Relaxed structures from a DFT study of CCHCHC(CC)CC adsorbed on Ru(10-11)

They can include metastable forms and reference structures, such as a clean host or a free molecule. Learned potentials proposed many of the starting structures, and made any amorphous part.

A slab (C8H2Ru56), relaxed in rev-vdW-DF2 with the first 28 atoms held:
66
Lattice="9.7555 0 0 -4.8777 9.4871 0 0 0 22.5" pbc="T T F"
Ru 3.493 0 6
Ru 8.371 1.355 6
Ru 3.493 2.711 6
Ru -1.385 4.066 6
Ru 3.493 5.421 6
Ru -1.385 6.777 6
Ru 3.493 8.132 6
Ru 0.866 0 6.343
Ru 5.743 1.355 6.343
Ru 0.866 2.711 6.343
Ru 5.744 4.066 6.343
Ru 0.866 5.421 6.343
Ru 5.744 6.777 6.343
Ru 0.866 8.132 6.343
Ru 7.241 0 8.058
Ru 2.363 1.355 8.058
Ru 7.241 2.711 8.058
Ru 2.363 4.066 8.058
Ru -2.515 5.421 8.058
Ru 2.363 6.777 8.058
Ru -2.515 8.132 8.058
Ru 4.614 0 8.401
Ru -0.264 1.355 8.401
Ru 4.614 2.711 8.401
Ru -0.264 4.066 8.401
Ru 4.614 5.421 8.401
Ru -0.264 6.777 8.401
Ru 4.614 8.132 8.401
Ru 1.23 0.009 10.115
Ru 6.095 1.369 10.133
Ru 1.218 2.706 10.137
Ru 6.118 4.042 10.141
Ru 6.102 6.788 10.102
Ru 1.225 5.422 10.158
Ru 1.222 8.135 10.158
Ru 8.344 0.003 10.486
Ru 3.467 1.347 10.495
Ru -1.381 2.707 10.478
Ru 3.461 4.058 10.476
Ru -1.403 5.418 10.461
Ru 3.452 6.779 10.451
Ru -1.377 8.132 10.459
Ru 0.091 1.358 12.144
Ru 4.963 2.711 12.143
Ru 4.999 5.407 12.115
Ru 4.977 8.168 12.146
Ru 0.159 4.097 12.229
Ru 0.151 9.451 12.218
Ru 0.101 6.793 12.294
Ru 2.352 0.06 12.447
Ru 7.185 1.355 12.427
Ru 2.32 2.716 12.423
Ru -2.505 6.82 12.426
Ru 7.193 3.967 12.502
Ru 2.392 5.439 12.499
Ru 2.411 8.119 12.549
C -1.032 5.302 13.413
C 3.96 6.831 13.447
C -1.191 8.245 13.383
C 5.225 6.461 13.875
C -2.301 5.388 13.977
C -3.183 6.492 14.432
C -1.562 8.299 14.801
C -2.581 7.535 15.301
H -1.025 8.991 15.459
H -2.917 7.641 16.336

A slab (C8H2Ru56), relaxed in rev-vdW-DF2 with the first 28 atoms held:
66
Lattice="9.7555 0 0 -4.8777 9.4871 0 0 0 22.5" pbc="T T F"
Ru 3.493 0 6
Ru 8.371 1.355 6
Ru 3.493 2.711 6
Ru -1.385 4.066 6
Ru 3.493 5.421 6
Ru -1.385 6.777 6
Ru 3.493 8.132 6
Ru 0.866 0 6.343
Ru 5.743 1.355 6.343
Ru 0.866 2.711 6.343
Ru 5.744 4.066 6.343
Ru 0.866 5.421 6.343
Ru 5.744 6.777 6.343
Ru 0.866 8.132 6.343
Ru 7.241 0 8.058
Ru 2.363 1.355 8.058
Ru 7.241 2.711 8.058
Ru 2.363 4.066 8.058
Ru -2.515 5.421 8.058
Ru 2.363 6.777 8.058
Ru -2.515 8.132 8.058
Ru 4.614 0 8.401
Ru -0.264 1.355 8.401
Ru 4.614 2.711 8.401
Ru -0.264 4.066 8.401
Ru 4.614 5.421 8.401
Ru -0.264 6.777 8.401
Ru 4.614 8.132 8.401
Ru 1.237 0.01 10.1
Ru 6.094 1.353 10.138
Ru 6.097 4.066 10.125
Ru 1.215 5.428 10.146
Ru 6.112 6.753 10.138
Ru 1.209 8.141 10.142
Ru 1.224 2.739 10.177
Ru 3.466 1.379 10.467
Ru 8.356 2.707 10.495
Ru 3.472 4.092 10.479
Ru -1.412 5.424 10.487
Ru 3.461 6.783 10.473
Ru -1.39 8.125 10.454
Ru 3.473 9.483 10.474
Ru 4.986 2.711 12.134
Ru 5.042 8.132 12.079
Ru 0.107 1.361 12.164
Ru 0.106 4.117 12.158
Ru 4.981 5.382 12.199
Ru 0.175 6.816 12.185
Ru 0.15 9.436 12.227
Ru 2.42 0.069 12.406
Ru 7.184 1.365 12.413
Ru 7.196 4.042 12.421
Ru 2.341 2.752 12.548
Ru 2.345 5.386 12.511
Ru -2.475 6.72 12.544
Ru 2.448 8.203 12.599
C 3.774 6.582 13.394
C -1.232 8.231 13.38
C 1.471 1.447 13.821
C 0.864 0.253 13.942
C 4.06 7.835 13.942
C 5.415 8.359 14.222
C -1.833 7.534 14.493
C -3.261 7.386 14.597
H 6.146 6.577 15.246
H -1.218 6.918 15.159

A slab (C8H2Ru56), relaxed in rev-vdW-DF2 with the first 28 atoms held:
66
Lattice="9.7555 0 0 -4.8777 9.4871 0 0 0 22.5" pbc="T T F"
Ru 3.493 0 6
Ru 8.371 1.355 6
Ru 3.493 2.711 6
Ru -1.385 4.066 6
Ru 3.493 5.421 6
Ru -1.385 6.777 6
Ru 3.493 8.132 6
Ru 0.866 0 6.343
Ru 5.743 1.355 6.343
Ru 0.866 2.711 6.343
Ru 5.744 4.066 6.343
Ru 0.866 5.421 6.343
Ru 5.744 6.777 6.343
Ru 0.866 8.132 6.343
Ru 7.241 0 8.058
Ru 2.363 1.355 8.058
Ru 7.241 2.711 8.058
Ru 2.363 4.066 8.058
Ru -2.515 5.421 8.058
Ru 2.363 6.777 8.058
Ru -2.515 8.132 8.058
Ru 4.614 0 8.401
Ru -0.264 1.355 8.401
Ru 4.614 2.711 8.401
Ru -0.264 4.066 8.401
Ru 4.614 5.421 8.401
Ru -0.264 6.777 8.401
Ru 4.614 8.132 8.401
Ru 1.209 0.003 10.14
Ru 6.114 1.334 10.138
Ru 6.114 4.08 10.112
Ru 1.221 5.419 10.132
Ru 6.095 6.786 10.134
Ru 1.198 2.71 10.16
Ru 1.218 8.145 10.155
Ru 3.447 4.067 10.433
Ru 3.468 1.356 10.48
Ru 8.348 2.701 10.469
Ru -1.385 5.436 10.47
Ru 3.483 6.778 10.511
Ru -1.426 8.136 10.489
Ru 3.492 9.482 10.48
Ru 5.011 2.715 12.087
Ru 0.184 6.776 12.14
Ru 0.084 9.482 12.146
Ru 0.126 1.398 12.25
Ru 0.139 4.04 12.212
Ru 4.99 5.447 12.208
Ru 4.993 8.118 12.237
Ru 2.335 0.06 12.419
Ru 7.298 4.121 12.436
Ru 2.317 8.159 12.429
Ru 7.189 1.279 12.523
Ru 2.399 2.706 12.507
Ru 2.341 5.389 12.497
Ru -2.415 6.805 12.477
C -1.102 2.676 13.429
C 3.821 4.018 13.439
C 5.59 6.78 13.609
C 5.123 3.814 13.824
C 7.373 2.703 14.016
C 6.486 3.863 14.37
C -3.178 6.452 14.582
C -2.623 5.12 14.699
H -1.656 5.042 15.204
H -2.79 7.22 15.261

A slab (C8H2Ru56), relaxed in rev-vdW-DF2 with the first 28 atoms held:
66
Lattice="9.7555 0 0 -4.8777 9.4871 0 0 0 22.5" pbc="T T F"
Ru 3.493 0 6
Ru 8.371 1.355 6
Ru 3.493 2.711 6
Ru -1.385 4.066 6
Ru 3.493 5.421 6
Ru -1.385 6.777 6
Ru 3.493 8.132 6
Ru 0.866 0 6.343
Ru 5.743 1.355 6.343
Ru 0.866 2.711 6.343
Ru 5.744 4.066 6.343
Ru 0.866 5.421 6.343
Ru 5.744 6.777 6.343
Ru 0.866 8.132 6.343
Ru 7.241 0 8.058
Ru 2.363 1.355 8.058
Ru 7.241 2.711 8.058
Ru 2.363 4.066 8.058
Ru -2.515 5.421 8.058
Ru 2.363 6.777 8.058
Ru -2.515 8.132 8.058
Ru 4.614 0 8.401
Ru -0.264 1.355 8.401
Ru 4.614 2.711 8.401
Ru -0.264 4.066 8.401
Ru 4.614 5.421 8.401
Ru -0.264 6.777 8.401
Ru 4.614 8.132 8.401
Ru 6.12 1.383 10.113
Ru 1.223 2.706 10.125
Ru 6.096 4.072 10.137
Ru 1.216 5.419 10.127
Ru 6.076 6.788 10.133
Ru 1.212 0.002 10.158
Ru 1.231 8.115 10.155
Ru -1.366 2.745 10.436
Ru 3.477 9.485 10.445
Ru 3.47 1.346 10.491
Ru 3.465 4.051 10.495
Ru -1.417 5.437 10.489
Ru 3.478 6.767 10.475
Ru -1.4 8.147 10.471
Ru 0.115 4.064 12.13
Ru 4.996 5.418 12.146
Ru 0.106 1.334 12.2
Ru 5.003 2.749 12.245
Ru 0.083 6.75 12.194
Ru 4.979 8.172 12.222
Ru 0.145 9.414 12.245
Ru 7.274 1.456 12.378
Ru 7.232 4.092 12.417
Ru 2.316 5.419 12.41
Ru 2.305 2.718 12.501
Ru -2.563 6.775 12.461
Ru 2.382 8.023 12.465
Ru -2.477 9.482 12.547
C 8.438 0.009 13.439
C 3.646 1.489 13.436
C -1.137 8.013 13.383
C 4.966 1.373 13.858
C 7.169 0.175 13.977
C 5.762 0.247 14.366
C -0.793 8.009 14.806
C 0.219 8.774 15.282
H -1.359 7.354 15.477
H 0.538 8.737 16.326

A slab (C8H2Ru56), relaxed in rev-vdW-DF2 with the first 28 atoms held:
66
Lattice="9.7555 0 0 -4.8777 9.4871 0 0 0 22.5" pbc="T T F"
Ru 3.493 0 6
Ru 8.371 1.355 6
Ru 3.493 2.711 6
Ru -1.385 4.066 6
Ru 3.493 5.421 6
Ru -1.385 6.777 6
Ru 3.493 8.132 6
Ru 0.866 0 6.343
Ru 5.743 1.355 6.343
Ru 0.866 2.711 6.343
Ru 5.744 4.066 6.343
Ru 0.866 5.421 6.343
Ru 5.744 6.777 6.343
Ru 0.866 8.132 6.343
Ru 7.241 0 8.058
Ru 2.363 1.355 8.058
Ru 7.241 2.711 8.058
Ru 2.363 4.066 8.058
Ru -2.515 5.421 8.058
Ru 2.363 6.777 8.058
Ru -2.515 8.132 8.058
Ru 4.614 0 8.401
Ru -0.264 1.355 8.401
Ru 4.614 2.711 8.401
Ru -0.264 4.066 8.401
Ru 4.614 5.421 8.401
Ru -0.264 6.777 8.401
Ru 4.614 8.132 8.401
Ru 1.216 0.001 10.118
Ru 6.109 1.373 10.148
Ru 6.103 4.08 10.134
Ru 6.091 6.775 10.142
Ru 1.254 8.129 10.135
Ru 1.216 2.709 10.158
Ru 1.237 5.416 10.179
Ru 8.357 0.017 10.445
Ru 3.468 1.402 10.417
Ru -1.412 8.116 10.44
Ru 8.336 2.723 10.484
Ru 3.478 4.034 10.485
Ru -1.384 5.426 10.48
Ru 3.49 6.764 10.494
Ru 4.929 0.015 12.063
Ru 0.116 1.383 12.137
Ru 0.134 4.043 12.15
Ru 5.002 5.384 12.145
Ru 0.138 6.771 12.124
Ru 5.008 2.713 12.227
Ru 4.988 8.133 12.174
Ru 7.275 1.38 12.421
Ru 7.213 4.041 12.419
Ru 2.367 2.724 12.504
Ru 2.391 5.395 12.542
Ru 2.334 8.234 12.53
Ru 2.292 0.042 12.585
Ru -2.48 6.71 12.613
C 3.912 1.387 13.414
C -3.517 8.19 13.726
C 1.546 6.669 13.784
C 3.893 0.091 13.908
C 0.858 7.828 14.004
C -0.51 8.263 14.264
C -1.475 7.202 14.619
C -2.905 7.328 14.674
H -1.023 6.345 15.127
H 6.269 6.664 15.321
